Relaxed surfaces of ScBrH2 (Pca21)

Miller indices refer to the conventional cell with roughly a = 6.6 Å, b = 7.3 Å, c = 5.6 Å. A slab's termination, or an adsorbate's site, needn't be the most stable one. Unless it was free, the lattice is the bulk crystal's, which may come from another functional.

A (010) slab (8 Br, 16 H and 8 Sc atoms), relaxed in r2SCAN:
32
Lattice="5.822 0 0 0 6.6112 0 0 0 25.6564" pbc="T T F"
Br 5.404 3.884 7.452
Br 2.493 6.033 7.452
H 5.369 0.881 8.666
H 2.458 2.425 8.666
Sc 1.511 4.133 9.396
H 3.433 4.126 9.373
H 0.522 5.791 9.373
Sc 4.422 5.784 9.396
Sc 1.512 0.826 9.618
H 3.434 0.82 9.64
H 0.523 2.485 9.64
Sc 4.423 2.479 9.618
H 5.37 4.187 10.347
H 2.459 5.73 10.347
Br 5.405 0.581 11.562
Br 2.494 2.724 11.562
Br 5.405 3.887 14.095
Br 2.494 6.03 14.095
H 5.37 0.881 15.31
H 2.459 2.425 15.31
Sc 1.512 4.132 16.038
H 3.434 4.126 16.017
H 0.523 5.791 16.017
Sc 4.423 5.785 16.038
Sc 1.511 0.828 16.261
H 3.433 0.82 16.283
H 0.522 2.486 16.283
Sc 4.422 2.478 16.261
H 5.369 4.186 16.99
H 2.458 5.731 16.99
Br 5.404 0.578 18.205
Br 2.493 2.727 18.205
